Relaxed structures from a DFT study of these cases:
- an O vacancy with added 2 H near the interface of amorphous HfO2 on amorphous InGa3Zn2O8
- an O vacancy near the interface of amorphous HfO2 on amorphous InGa3Zn2O8

They can include metastable forms and reference structures, such as a clean host or a free molecule. Learned potentials proposed many of the starting structures, and made any amorphous part.

A periodic cell (Ga30H2Hf40In10O159Zn20), relaxed in r2SCAN:
261
Lattice="11 0 0 0 11 0 0 0 25.96" pbc="T T T"
O 6.28 8.389 -0.002
Ga 0.854 4.822 0.209
O 0.625 1.325 0.359
Ga 1.822 9.332 0.536
O 4.516 5.727 0.726
O 4.293 10.976 0.655
O 0.538 8.036 0.81
O 3.459 8.443 0.906
Zn 4.778 1.878 0.967
O 10.273 5.806 0.955
In 9.72 2.434 1.069
O 7.692 9.956 1.313
Zn 7.282 0.843 1.703
O 1.843 5.506 1.676
O 7.188 5.851 1.687
Zn 7.093 7.956 1.761
In 9.801 9.812 1.785
O 1.063 10.36 1.905
Ga 1.418 1.3 2.095
O 6.227 2.601 2.13
Zn 5.737 4.557 2.081
Ga 4.528 9.759 2.079
O 3.175 2.028 2.153
O 0.607 3.05 2.349
Ga 0.52 6.769 2.267
O 9.056 7.782 2.271
O 9.36 0.847 2.426
O 8.887 3.699 2.545
Ga 8.906 5.58 2.5
In 3.485 6.758 2.456
Zn 2.663 3.839 2.682
O 5.261 8.067 2.839
O 5.786 0.049 2.983
O 1.726 7.846 3.151
O 4.274 4.892 3.364
O 3.369 10.159 3.455
Zn 7.556 2.83 3.626
O 10.595 5.792 3.555
Zn 4.074 1.008 3.676
Ga 1.531 9.662 3.692
Ga 0.214 4.076 3.876
O 10.344 9.634 3.933
O 1.214 0.761 4.014
O 8.157 6.075 4.223
In 10.12 0.798 4.438
In 9.085 7.953 4.425
O 1.946 4.27 4.547
Ga 6.773 10.648 4.461
Ga 5.502 7.858 4.688
O 7.136 8.882 4.666
O 3.527 6.903 4.841
O 8.047 0.988 4.873
O 10.316 2.935 4.999
O 6.621 3.561 5.093
Ga 3.515 5.048 5.154
O 3.73 1.964 5.25
Ga 7.257 5.194 5.519
O 1.698 9.344 5.557
O 5.907 6.408 5.713
O 5.949 0.243 5.996
In 1.948 1.216 5.976
Ga 2.829 8.045 6.084
Zn 5.097 2.891 6.188
O 4.637 8.713 6.318
O 10.867 0.273 6.435
O 9.776 7.906 6.379
Zn 0.087 9.278 6.617
Ga 7.537 1.159 6.726
Ga 10.493 3.374 6.775
O 4.068 4.503 6.845
O 10.782 5.158 7.011
Ga 4.817 10.391 7.122
O 8.107 5.182 7.167
O 3.115 0.04 7.366
O 9.108 2.273 7.436
O 1.058 2.545 7.353
Ga 9.403 6.474 7.448
Zn 5.665 7.248 7.391
O 6.382 2.34 7.573
O 2.149 7.39 7.654
O 8.359 10.758 7.749
Ga 10.019 0.639 8.048
Zn 1.119 5.767 8.163
O 7.359 7.663 8.242
O 0.573 9.768 8.545
In 7.766 3.633 8.671
O 5.796 10.448 8.685
Ga 4.262 4.638 8.779
Ga 7.532 9.429 8.819
O 4.6 6.658 8.899
Ga 2.313 10.339 8.866
Zn 1.827 2.591 9.037
O 10.421 6.904 9.029
Zn 5.618 1.56 9.206
O 3.885 2.803 9.161
Ga 2.915 7.37 9.407
O 6.071 4.632 9.462
O 3.568 9.16 9.537
O 2.452 5.414 9.565
O 9.445 4.193 9.716
O 10.255 0.983 9.808
Ga 10.899 8.668 9.884
O 2.173 0.72 10.026
O 9.115 9.189 10.007
O 7.362 2.05 10.103
In 6.451 6.616 10.07
Ga 9.789 5.802 10.424
O 6.625 8.9 10.521
O 1.445 7.819 10.572
Ga 4.979 9.834 10.611
O 1.364 3.106 10.824
O 5.032 0.725 10.921
Ga 8.757 1.14 10.934
Zn 0.656 0.442 11.149
O 8.325 6.663 11.077
In 3.405 2.096 11.219
Ga 1.976 4.822 11.471
Ga 8.241 8.502 11.499
O 3.747 4.133 11.64
H 5.779 0.87 11.703
O 0.047 5.277 11.663
O 0.175 9.616 11.808
H 8.761 10.832 11.819
In 10.269 3.158 11.876
O 5.427 6.674 11.893
Zn 7.426 2.903 12.051
O 4.574 9.386 12.342
Ga 5.01 5.057 12.522
Ga 1.173 8.083 12.47
O 6.744 1.101 12.62
O 0.12 1.297 12.834
O 2.149 6.372 12.789
O 2.99 1.076 12.975
O 6.372 3.998 13.151
Zn 5.844 8.157 13.165
O 7.778 8.504 13.222
O 1.435 3.819 13.339
O 10.604 7.421 13.341
Zn 10.261 10.493 13.349
Zn 3.497 10.256 13.588
O 9.799 4.119 13.844
Hf 0.245 5.529 13.838
O 2.151 8.647 14.021
Hf 1.637 2.04 14.075
O 4.312 5.275 14.301
Hf 7.1 0.832 14.486
Zn 9.032 7.676 14.522
O 8.799 10.776 14.647
Hf 3.193 6.957 14.667
O 4.98 7.931 14.904
O 5.545 2.084 15.05
O 0.304 10.588 15.055
Hf 5.617 4.064 15.185
O 1.642 5.744 15.337
O 8.398 2.224 15.368
O 5.871 10.561 15.416
O 3.116 10.669 15.446
O 3.005 2.538 15.598
O 10.036 6.003 15.572
O 7.224 5.128 15.681
O 0.469 2.049 15.756
Hf 9.047 4.176 15.781
Hf 9.893 0.833 16.052
O 7.959 8.022 16.072
Hf 1.519 9.46 16.128
Hf 4.382 0.969 16.286
Hf 6.098 8.8 16.491
O 2.725 7.715 16.58
O 10.957 8.105 16.74
O 10.892 4.097 16.983
Hf 0.63 6.199 17.055
Hf 1.74 2.979 17.19
O 5.325 4.026 17.168
O 9.972 10.398 17.495
O 5.439 7.153 17.576
O 5.865 1.194 17.68
O 8.392 4.262 17.727
Hf 9.09 8.502 17.75
O 9.481 1.84 17.854
Hf 6.796 5.579 17.891
O 4.826 9.7 17.935
O 2.05 10.196 17.859
O 3.399 1.876 17.98
O 2.111 4.831 18
O 7.388 9.643 17.964
Hf 3.627 8.051 18.45
O 0.938 1.806 18.639
O 8.196 6.848 18.66
Hf 5.221 2.825 18.877
Hf 10.005 3.64 18.881
O 10.705 5.75 18.879
O 1.62 7.512 18.98
Hf 10.03 0.449 19.232
Hf 6.364 10.932 19.263
Hf 2.595 0.48 19.383
O 6.077 4.715 19.539
O 10.103 8.425 19.545
O 3.803 6.426 19.687
O 6.873 2.069 19.827
Hf 1.742 5.616 19.922
O 4.568 0.924 20.04
O 3.173 9.419 20.093
O 8.331 10.801 20.124
O 0.707 10.778 20.202
O 0.672 3.917 20.332
O 8.812 4.533 20.251
Hf 9.436 6.498 20.436
O 9.771 2.102 20.461
O 4.105 3.441 20.463
Hf 0.92 8.761 20.526
O 6.097 9.738 20.961
O 2.296 1.609 21.17
Hf 4.704 5.31 21.23
Hf 7.582 3.264 21.282
O 0.381 6.78 21.259
O 8.013 7.676 21.297
Hf 0.485 2.304 21.526
O 2.616 5.576 21.755
Hf 8.084 9.617 21.809
Hf 4.32 9.032 21.874
O 10.238 9.438 21.941
Hf 4.16 2.001 22.023
O 6.611 4.891 22.039
O 5.261 7.176 22.023
O 2.247 8.422 22.162
O 6.183 2.139 22.503
O 9.127 5.718 22.454
O 4.168 10.949 22.522
O 8.666 2.825 22.941
O 4.209 3.975 22.923
Hf 7.23 6.669 22.944
O 0.436 3.482 23.123
Hf 1.602 6.74 23.089
O 0.393 0.929 23.229
O 7.211 8.691 23.501
O 8.656 10.759 23.483
Hf 10.643 10.138 23.74
Hf 9.622 4.394 23.884
O 3.15 1.708 24.029
O 0.293 8.182 23.967
O 4.271 8.914 24.009
Hf 7.087 2.19 24.389
O 3.087 6.358 24.408
O 0.297 5.777 24.528
O 5.784 5.959 24.464
Hf 1.244 2.179 24.646
Hf 3.905 10.852 24.558
O 6.051 0.302 24.664
O 8.48 6.521 24.724
Hf 4.122 4.478 24.81
O 1.913 10.267 24.936
O 8.023 3.897 25.09
Hf 7.484 9.966 25.148
Hf 4.633 7.449 25.349
O 5.413 2.997 25.395
Hf 10.174 7.342 25.409
O 10.657 3.485 25.514
O 2.313 3.811 25.479
O 9.594 9.406 25.504
Zn 7.176 5.458 25.797
O 8.191 1.249 25.863

A periodic cell (Ga30H2Hf40In10O159Zn20), relaxed in r2SCAN:
261
Lattice="11 0 0 0 11 0 0 0 25.96" pbc="T T T"
O 6.285 8.379 -0.002
Ga 0.864 4.814 0.209
O 0.633 1.317 0.362
Ga 1.822 9.333 0.539
O 4.518 5.72 0.73
O 4.278 10.975 0.652
O 0.525 8.048 0.817
O 3.458 8.439 0.904
Zn 4.779 1.873 0.974
O 10.278 5.806 0.952
In 9.728 2.43 1.072
O 7.703 9.948 1.309
Zn 7.29 0.841 1.691
O 1.843 5.505 1.676
O 7.186 5.849 1.69
Zn 7.093 7.957 1.768
In 9.806 9.799 1.792
O 1.069 10.358 1.915
Ga 1.423 1.294 2.098
O 6.233 2.608 2.127
Zn 5.728 4.558 2.075
Ga 4.518 9.761 2.077
O 3.176 2.025 2.159
O 0.612 3.049 2.343
Ga 0.522 6.771 2.264
O 9.049 7.774 2.294
O 9.367 0.841 2.426
O 8.901 3.706 2.548
Ga 8.905 5.593 2.502
In 3.485 6.756 2.461
Zn 2.662 3.834 2.696
O 5.256 8.072 2.839
O 5.785 0.052 2.952
O 1.728 7.851 3.145
O 4.267 4.89 3.372
O 3.374 10.16 3.469
Zn 7.556 2.842 3.622
O 10.595 5.802 3.555
Zn 4.079 1.009 3.689
Ga 1.532 9.662 3.704
Ga 0.194 4.078 3.854
O 10.335 9.632 3.946
O 1.206 0.765 4.02
O 8.164 6.065 4.236
In 10.115 0.795 4.446
Ga 6.777 10.654 4.428
In 9.087 7.945 4.453
O 1.919 4.284 4.553
Ga 5.485 7.883 4.691
O 7.135 8.893 4.667
O 3.513 6.904 4.841
O 8.04 1.006 4.852
O 10.296 2.955 4.995
O 6.623 3.55 5.109
O 3.7 2.014 5.225
Ga 3.492 5.054 5.158
Ga 7.232 5.198 5.512
O 1.668 9.328 5.563
O 5.915 6.443 5.712
O 5.899 0.284 5.919
In 1.927 1.266 5.974
Ga 2.808 8.037 6.088
Zn 5.062 2.912 6.188
O 4.62 8.715 6.307
O 9.76 7.908 6.418
O 10.855 0.313 6.457
Zn 0.061 9.304 6.636
Ga 7.491 1.171 6.69
Ga 10.475 3.408 6.761
O 4.082 4.545 6.844
Ga 4.792 10.412 7.064
O 8.006 5.211 7.2
O 10.616 5.155 7.228
O 3.094 0.065 7.338
O 1.053 2.613 7.329
Zn 5.678 7.248 7.403
O 9.075 2.338 7.458
O 6.331 2.323 7.57
Ga 9.21 6.593 7.576
O 2.129 7.383 7.66
O 8.343 10.777 7.663
Ga 9.963 0.672 8.059
Zn 1.026 5.841 8.229
O 7.431 7.647 8.241
In 7.682 3.653 8.611
O 0.563 9.754 8.551
O 5.82 10.432 8.576
Ga 4.227 4.672 8.794
Ga 7.515 9.466 8.773
Ga 2.292 10.368 8.845
O 4.621 6.709 8.913
Zn 1.812 2.615 9.022
O 3.834 2.846 9.129
O 10.315 6.903 9.146
Zn 5.625 1.52 9.205
Ga 2.92 7.407 9.403
O 6.008 4.648 9.535
O 3.55 9.196 9.508
O 2.446 5.457 9.571
O 10.191 1.014 9.811
Ga 10.864 8.693 9.91
O 9.082 9.291 9.941
O 2.109 0.748 10
O 7.369 2.085 10.099
In 6.469 6.649 10.129
O 8.746 4.406 10.241
O 6.572 8.959 10.478
Ga 9.665 5.92 10.625
O 1.438 7.825 10.568
Ga 4.927 9.889 10.615
O 4.981 0.728 10.821
O 1.329 3.14 10.805
Zn 0.587 0.439 11.104
Ga 8.732 1.249 11.066
In 3.422 2.079 11.172
O 8.28 6.919 11.229
Ga 1.954 4.848 11.435
Ga 8.182 8.784 11.503
Zn 7.495 3.487 11.605
O 3.694 4.121 11.664
O 0.021 5.285 11.667
O 0.144 9.589 11.784
H 8.839 10.811 11.828
H 6.084 0.93 11.917
O 5.379 6.686 11.907
In 10.38 3.089 12.016
O 4.512 9.373 12.326
O 6.866 1.033 12.546
Ga 4.975 5.051 12.504
Ga 1.177 8.079 12.464
O 2.125 6.361 12.793
O 0.248 1.209 12.889
O 3.097 1.124 12.987
O 6.391 4.003 13.051
Zn 5.811 8.178 13.149
O 7.693 8.712 13.235
O 1.358 3.791 13.347
O 10.593 7.44 13.372
Zn 10.302 10.482 13.364
Zn 3.492 10.274 13.586
O 9.756 4.156 13.836
Hf 0.236 5.546 13.861
O 2.157 8.639 14.023
Hf 1.738 2.039 14.096
O 4.331 5.266 14.299
Zn 8.997 7.824 14.436
Hf 7.15 0.823 14.454
Hf 3.208 6.947 14.661
O 8.83 10.77 14.666
O 4.984 7.939 14.906
O 5.595 2.074 14.991
Hf 5.656 4.052 15.145
O 0.285 10.505 15.089
O 1.668 5.727 15.333
O 8.444 2.204 15.365
O 5.915 10.575 15.406
O 3.109 10.715 15.443
O 3.079 2.59 15.605
O 10.083 5.967 15.611
O 7.248 5.119 15.658
O 0.554 1.976 15.769
Hf 9.065 4.168 15.788
O 7.992 8.02 16.042
Hf 9.933 0.814 16.069
Hf 1.546 9.43 16.136
Hf 4.431 0.981 16.263
Hf 6.123 8.795 16.48
O 2.755 7.693 16.577
O 10.993 8.082 16.762
O 10.92 4.043 16.99
O 5.365 3.993 17.13
Hf 0.653 6.17 17.055
Hf 1.776 2.957 17.202
O 9.99 10.377 17.513
O 5.467 7.146 17.563
O 5.899 1.185 17.668
O 8.406 4.244 17.727
Hf 9.12 8.475 17.739
O 9.509 1.817 17.867
Hf 6.81 5.565 17.875
O 4.855 9.691 17.922
O 2.087 10.146 17.875
O 3.431 1.845 17.967
O 2.136 4.81 18.005
O 7.412 9.617 17.959
Hf 3.648 8.045 18.449
O 0.977 1.775 18.649
O 8.216 6.828 18.646
Hf 5.248 2.812 18.867
Hf 10.022 3.618 18.884
O 10.723 5.728 18.876
O 1.643 7.495 18.987
Hf 10.05 0.423 19.247
Hf 6.383 10.912 19.252
Hf 2.621 0.457 19.38
O 6.081 4.709 19.515
O 10.117 8.404 19.546
O 3.824 6.413 19.679
O 6.894 2.06 19.823
Hf 1.76 5.601 19.922
O 4.595 0.911 20.032
O 3.208 9.401 20.097
O 8.342 10.786 20.125
O 8.826 4.516 20.25
O 0.732 10.755 20.206
O 0.692 3.898 20.328
Hf 9.449 6.48 20.432
O 9.793 2.083 20.469
O 4.126 3.424 20.454
Hf 0.936 8.741 20.524
O 6.112 9.719 20.951
O 2.321 1.587 21.17
Hf 4.72 5.295 21.219
Hf 7.604 3.243 21.287
O 0.392 6.76 21.259
O 8.026 7.657 21.295
Hf 0.511 2.288 21.526
O 2.635 5.563 21.751
Hf 8.095 9.6 21.806
Hf 4.34 9.017 21.875
O 10.246 9.425 21.939
Hf 4.18 1.986 22.019
O 6.626 4.875 22.025
O 5.275 7.158 22.021
O 2.263 8.406 22.158
O 6.202 2.123 22.503
O 9.137 5.7 22.454
O 4.192 10.937 22.521
O 8.683 2.806 22.947
O 4.224 3.959 22.917
Hf 7.238 6.652 22.941
O 0.453 3.47 23.121
Hf 1.615 6.727 23.086
O 0.402 0.919 23.229
O 7.21 8.678 23.494
O 8.661 10.744 23.48
Hf 10.652 10.127 23.738
Hf 9.636 4.379 23.881
O 3.159 1.696 24.024
O 0.31 8.173 23.964
O 4.274 8.902 24.012
Hf 7.095 2.182 24.394
O 3.097 6.344 24.406
O 0.307 5.767 24.525
O 5.791 5.946 24.464
Hf 1.255 2.167 24.649
Hf 3.91 10.841 24.556
O 6.059 0.291 24.674
O 8.485 6.523 24.721
Hf 4.131 4.466 24.803
O 1.913 10.261 24.934
O 8.028 3.896 25.082
Hf 7.492 9.948 25.143
O 5.419 2.986 25.396
Hf 10.183 7.333 25.401
Hf 4.637 7.437 25.353
O 10.667 3.477 25.515
O 2.322 3.802 25.477
O 9.598 9.395 25.497
Zn 7.189 5.455 25.8
O 8.204 1.249 25.864

A periodic cell (Ga30H2Hf40In10O159Zn20, charge +2), relaxed in r2SCAN:
261
Lattice="11 0 0 0 11 0 0 0 25.96" pbc="T T T"
O 0.615 1.292 0.33
Ga 0.883 4.809 0.251
Ga 1.837 9.31 0.533
O 4.292 10.986 0.638
O 4.523 5.716 0.727
O 0.653 7.932 0.747
O 3.489 8.45 0.896
Zn 4.77 1.885 0.976
In 9.671 2.469 1.034
O 10.28 5.784 0.959
O 7.698 9.95 1.343
Zn 7.267 0.849 1.708
O 1.85 5.506 1.716
O 7.193 5.877 1.677
Zn 7.123 7.961 1.768
In 9.804 9.857 1.789
O 1.037 10.343 1.877
Ga 1.389 1.315 2.065
O 3.154 2.032 2.136
O 6.221 2.627 2.12
Zn 5.731 4.583 2.093
Ga 4.528 9.77 2.062
O 9.132 7.801 2.243
O 0.586 3.071 2.3
Ga 0.505 6.781 2.278
O 9.338 0.889 2.407
In 3.463 6.792 2.449
O 8.881 3.722 2.542
Ga 8.911 5.599 2.484
Zn 2.667 3.839 2.685
O 5.261 8.085 2.817
O 5.762 0.071 2.957
O 1.686 7.881 3.158
O 4.255 4.928 3.368
O 3.352 10.155 3.431
Zn 7.554 2.836 3.612
O 10.578 5.807 3.565
Zn 4.022 0.999 3.66
Ga 1.503 9.701 3.678
Ga 0.182 4.081 3.831
O 10.327 9.687 3.937
O 1.187 0.798 3.978
O 8.129 6.152 4.171
In 10.092 0.844 4.412
In 9.105 7.991 4.412
Ga 6.761 10.673 4.425
O 1.907 4.263 4.537
O 7.141 8.918 4.642
Ga 5.49 7.926 4.657
O 8.008 1.04 4.83
O 3.474 6.963 4.812
O 10.256 2.977 4.969
O 6.591 3.612 5.052
Ga 3.434 5.125 5.114
O 3.677 1.955 5.232
Ga 7.192 5.268 5.417
O 1.686 9.449 5.552
O 5.865 6.481 5.684
O 5.915 0.264 5.953
In 1.883 1.28 5.97
Ga 2.803 8.125 6.038
Zn 5.013 2.989 6.054
O 4.611 8.764 6.288
O 10.837 0.332 6.412
O 9.757 7.979 6.385
Zn 0.077 9.338 6.615
Ga 7.472 1.201 6.672
Ga 10.383 3.472 6.732
O 4.025 4.599 6.783
O 10.616 5.249 7.05
O 7.99 5.282 7.088
Ga 4.766 10.44 7.074
O 0.948 2.636 7.304
O 3.091 0.127 7.408
O 8.98 2.355 7.391
Zn 5.694 7.318 7.365
O 6.247 2.367 7.475
Ga 9.211 6.632 7.497
O 2.088 7.525 7.624
O 8.317 10.798 7.669
Ga 9.938 0.712 7.979
Zn 1.008 5.933 8.067
O 7.441 7.687 8.209
In 7.494 3.782 8.459
O 0.522 9.817 8.568
O 5.78 10.413 8.631
Ga 4.098 4.746 8.693
Ga 7.532 9.488 8.773
O 4.564 6.837 8.866
Ga 2.249 10.45 8.899
Zn 5.339 1.714 9
Zn 1.622 2.659 9.018
O 3.685 2.929 9.045
O 10.308 6.929 9.091
O 5.887 4.728 9.385
Ga 2.882 7.52 9.352
O 2.39 5.552 9.455
O 9.222 4.2 9.605
O 10.206 1.183 9.696
O 3.487 9.305 9.671
Ga 10.842 8.68 9.87
O 1.99 0.82 10.046
O 9.076 9.343 10.018
O 7.307 2.258 10.061
In 6.344 6.656 10.084
Ga 9.075 2.46 10.483
Ga 9.722 5.733 10.46
O 6.578 8.877 10.474
Ga 5.03 10.054 10.491
O 1.415 7.849 10.562
O 4.944 0.961 10.694
O 1.341 3.252 10.819
Zn 0.417 0.45 11.092
In 3.27 2.217 11.133
O 8.268 6.678 11.07
Ga 1.946 5.005 11.303
Ga 8.21 8.505 11.398
O 3.679 4.271 11.551
Zn 6.314 2.19 11.72
O 0.029 5.373 11.675
O 0.065 9.592 11.78
O 5.501 6.597 11.995
In 10.56 3.007 12.335
Ga 1.19 8.101 12.444
O 4.92 9.751 12.359
H 6.073 10.855 12.541
Ga 5.018 4.946 12.562
O 6.834 0.523 12.659
O 2.129 6.37 12.768
O 3.223 1.235 12.948
O 0.364 1.111 13.007
O 5.961 3.464 13.135
Zn 5.772 8.162 13.112
O 7.784 8.612 13.167
Zn 10.413 10.408 13.427
O 1.274 3.697 13.48
O 10.713 7.496 13.485
Zn 3.504 10.352 13.47
H 8.038 9.419 13.672
O 9.666 4.211 13.832
Hf 0.228 5.523 13.854
O 2.314 8.723 13.883
Hf 1.934 1.979 14.244
O 4.314 5.288 14.286
Hf 7.154 0.863 14.583
Hf 3.192 6.923 14.606
O 8.808 10.707 14.574
O 5 7.913 14.862
Zn 9.686 7.851 15.059
O 0.169 10.278 15.188
O 5.487 1.817 15.263
Hf 5.18 3.783 15.315
O 1.639 5.774 15.298
O 2.965 10.949 15.303
O 8.55 2.148 15.381
O 6.119 10.403 15.437
O 3.106 3.025 15.579
Hf 8.857 4.191 15.715
O 6.974 4.861 15.657
O 10.056 5.905 15.653
O 0.738 1.753 15.891
Hf 9.986 0.759 16.09
O 8.092 8.039 16.083
Hf 1.644 9.436 16.141
Hf 6.176 8.59 16.444
Hf 4.561 0.432 16.538
O 2.733 7.676 16.541
O 10.955 8.055 16.75
O 0.008 3.987 16.971
Hf 0.665 6.118 17.082
Hf 1.845 2.965 17.255
O 5.246 3.935 17.302
O 4.648 9.602 17.483
O 5.461 7.046 17.584
O 9.84 10.358 17.561
O 8.43 4.228 17.693
O 6.018 1.044 17.804
O 2.074 10.222 17.835
O 3.494 1.706 17.905
O 9.611 1.803 17.854
Hf 6.766 5.434 17.927
Hf 9.019 8.467 17.918
O 2.171 4.837 18.015
O 7.241 9.46 18.137
Hf 3.64 7.946 18.453
O 1.047 1.769 18.734
O 8.164 6.751 18.691
Hf 5.267 2.706 18.949
Hf 10.071 3.601 18.854
O 10.726 5.706 18.872
O 1.663 7.479 18.986
Hf 10.174 0.441 19.255
Hf 2.659 0.448 19.436
Hf 6.57 10.956 19.465
O 6.146 4.593 19.605
O 10.123 8.338 19.602
O 3.847 6.342 19.686
O 6.984 2.02 19.892
Hf 1.783 5.583 19.958
O 3.395 9.358 20.008
O 4.651 0.88 20.07
O 8.852 4.458 20.219
O 0.816 10.67 20.19
O 8.493 10.748 20.181
O 0.722 3.895 20.313
O 9.854 2.061 20.477
O 4.125 3.383 20.481
Hf 9.455 6.405 20.46
Hf 0.919 8.686 20.583
O 6.223 9.753 21.091
O 2.342 1.567 21.192
Hf 7.634 3.268 21.334
Hf 4.733 5.257 21.272
O 0.41 6.706 21.281
O 8.084 7.633 21.328
Hf 0.544 2.313 21.556
O 2.659 5.543 21.777
Hf 4.393 8.995 21.883
Hf 8.216 9.563 21.892
O 5.32 7.144 22.015
O 10.352 9.41 21.979
Hf 4.19 1.977 22.085
O 6.631 4.858 22.087
O 2.311 8.373 22.117
O 9.143 5.626 22.425
O 6.21 2.115 22.513
O 4.172 10.915 22.518
O 4.234 3.953 22.946
O 8.683 2.816 22.996
Hf 7.28 6.631 22.963
O 0.471 3.496 23.133
Hf 1.642 6.704 23.124
O 0.448 0.93 23.229
O 8.757 10.727 23.524
O 7.341 8.636 23.558
Hf 10.754 10.129 23.801
Hf 9.641 4.393 23.944
O 3.186 1.685 24.047
O 0.336 8.149 23.971
O 4.314 8.88 24.004
Hf 7.095 2.159 24.411
O 3.138 6.343 24.41
O 0.338 5.755 24.547
O 5.836 5.941 24.484
O 6.073 0.261 24.637
Hf 3.926 10.815 24.556
Hf 1.272 2.184 24.66
O 8.562 6.378 24.703
Hf 4.148 4.47 24.844
O 1.911 10.227 24.912
O 8.093 3.804 25.211
Hf 7.535 9.973 25.179
O 5.438 2.979 25.395
Hf 10.208 7.327 25.425
Hf 4.686 7.434 25.369
O 10.707 3.472 25.521
O 2.348 3.801 25.51
O 9.661 9.387 25.546
Zn 7.211 5.393 25.812
O 8.186 1.171 25.858
O 6.321 8.392 25.956
